Relaxed structures: Fm-3m ThSe(100) on Im-3m W(100)

5 cells of ThSe(100) on 9 of W(100), with [031] along [001]; the film is strained by +1.1% and +1.1% in the plane and −0.2% along its normal. The learned potential PET-MAD placed the film on the substrate, for up to three pairs of terminations. DFT then relaxed up to 6 Å on each side of the interface, with the rest of the substrate held and the rest of the film rigid, and the same atoms of each slab alone.

The interface (20 Se, 20 Th and 72 W atoms), relaxed in r2SCAN+rVV10:
112
Lattice="9.4765 0 0 0 9.4765 0 0 0 35.84" pbc="T T F"
W 1.586 1.579 6.706
W 4.745 1.579 6.706
W 7.904 1.579 6.706
W 1.586 4.738 6.706
W 4.745 4.738 6.706
W 7.904 4.738 6.706
W 1.586 7.897 6.706
W 4.745 7.897 6.706
W 7.904 7.897 6.706
W 0.002 0.001 8.101
W 3.161 0.001 8.101
W 6.32 0.001 8.101
W 0.002 3.159 8.101
W 3.161 3.159 8.101
W 6.32 3.159 8.101
W 0.002 6.318 8.101
W 3.161 6.318 8.101
W 6.32 6.318 8.101
W 1.58 1.579 9.752
W 4.739 1.579 9.752
W 7.898 1.579 9.752
W 1.58 4.738 9.752
W 4.739 4.738 9.752
W 7.898 4.738 9.752
W 1.58 7.897 9.752
W 4.739 7.897 9.752
W 7.898 7.897 9.752
W 0 0 11.295
W 3.159 0 11.295
W 6.318 0 11.295
W 0 3.159 11.295
W 3.159 3.159 11.295
W 6.318 3.159 11.295
W 0 6.318 11.295
W 3.159 6.318 11.295
W 6.318 6.318 11.295
W 1.578 1.575 12.89
W 4.74 1.577 12.89
W 7.898 1.575 12.899
W 1.575 4.738 12.889
W 4.738 4.741 12.89
W 7.893 4.741 12.9
W 1.575 7.893 12.9
W 4.74 7.898 12.9
W 7.896 7.896 12.902
W 3.157 3.156 14.41
W 6.323 3.158 14.44
W 9.465 3.155 14.44
W 3.155 6.326 14.442
W 0.005 9.471 14.449
W 3.157 9.467 14.441
W 6.319 0.004 14.45
W 6.31 6.32 14.453
W 9.471 6.31 14.453
W 1.565 1.549 16.032
W 4.758 1.565 16.034
W 1.556 4.745 16.024
W 4.748 4.758 16.028
W 7.89 7.889 16.043
W 7.924 1.583 16.094
W 7.863 4.734 16.103
W 1.578 7.863 16.104
W 4.73 7.928 16.1
W 3.153 3.156 17.354
W 3.112 0.032 17.546
W 6.279 3.119 17.537
W 0.033 3.197 17.535
W 3.197 6.276 17.534
W 6.421 0.033 17.564
W 9.39 6.266 17.584
W 6.266 6.411 17.579
W 0.011 9.371 17.558
Se 7.934 7.917 19.375
Se 0.523 4.302 19.832
Se 4.305 5.913 19.838
Se 2.207 0.555 19.927
Se 5.894 2.138 19.893
Th 3.219 3.256 19.917
Th 1.425 7.253 19.94
Th 8.692 1.402 19.958
Th 7.212 4.949 19.963
Th 4.983 8.686 19.984
Th 7.957 7.938 22.587
Th 2.308 0.207 22.805
Th 6.221 2.277 22.792
Th 0.241 4.111 22.774
Th 4.148 6.181 22.778
Se 3.227 3.191 22.938
Se 9.011 1.223 23.018
Se 6.926 5.17 23.011
Se 1.251 6.891 23.003
Se 5.197 8.98 23.023
Se 2.267 0.341 25.693
Se 6.058 2.237 25.693
Se 0.372 4.132 25.693
Se 4.162 6.027 25.693
Se 7.953 7.922 25.693
Th 8.902 1.287 26.023
Th 3.216 3.183 26.023
Th 7.006 5.078 26.023
Th 1.321 6.973 26.023
Th 5.111 8.868 26.023
Th 2.282 0.276 28.527
Th 6.073 2.171 28.527
Th 0.387 4.066 28.527
Th 4.178 5.961 28.527
Th 7.968 7.857 28.527
Se 8.914 1.224 29.1
Se 3.228 3.12 29.1
Se 7.019 5.015 29.1
Se 1.333 6.91 29.1
Se 5.123 8.806 29.1

The strained slab of Fm-3m ThSe(100) alone (20 Se and 20 Th atoms), relaxed in r2SCAN+rVV10:
40
Lattice="9.4765 0 0 0 9.4765 0 0 0 23.04" pbc="T T F"
Se 2.299 0.401 6.795
Se 6.09 2.297 6.795
Se 0.405 4.192 6.795
Se 4.195 6.087 6.796
Se 7.985 7.983 6.796
Th 8.933 1.349 7.404
Th 3.247 3.243 7.404
Th 7.038 5.139 7.404
Th 1.351 7.035 7.404
Th 5.141 8.931 7.404
Th 2.296 0.404 9.92
Th 6.085 2.298 9.92
Th 0.399 4.195 9.92
Th 4.19 6.09 9.92
Th 7.981 7.984 9.92
Se 8.928 1.352 10.279
Se 3.241 3.248 10.279
Se 7.031 5.143 10.28
Se 1.347 7.039 10.28
Se 5.138 8.933 10.28
Se 2.292 0.4 12.908
Se 6.082 2.296 12.908
Se 0.396 4.191 12.908
Se 4.187 6.086 12.908
Se 7.978 7.982 12.908
Th 8.926 1.346 13.237
Th 3.24 3.242 13.237
Th 7.031 5.137 13.237
Th 1.345 7.032 13.237
Th 5.136 8.928 13.237
Th 2.307 0.335 15.742
Th 6.097 2.23 15.742
Th 0.411 4.125 15.742
Th 4.202 6.021 15.742
Th 7.993 7.916 15.742
Se 8.938 1.284 16.314
Se 3.252 3.179 16.314
Se 7.043 5.074 16.314
Se 1.357 6.969 16.314
Se 5.148 8.865 16.314
